Relaxed crystal structures

UCoSi (Pnma), relaxed in r2SCAN:
{"group": "Pnma", "cell": {"a": 6.926, "b": 4.247, "c": 6.721}, "sites": [["U", "4c", 0.0227, 0.25, 0.6994], ["Co", "4c", 0.3034, 0.25, 0.4314], ["Si", "4c", 0.1866, 0.25, 0.0978]]}

Pd2B (Pnma), relaxed in r2SCAN:
{"group": "Pnma", "cell": {"a": 5.148, "b": 3.909, "c": 7.523}, "sites": [["Pd", "4c", -0.0179, 0.25, 0.1326], ["Pd", "4c", 0.0925, 0.25, 0.6185], ["B", "4c", 0.1994, 0.25, 0.8953]]}
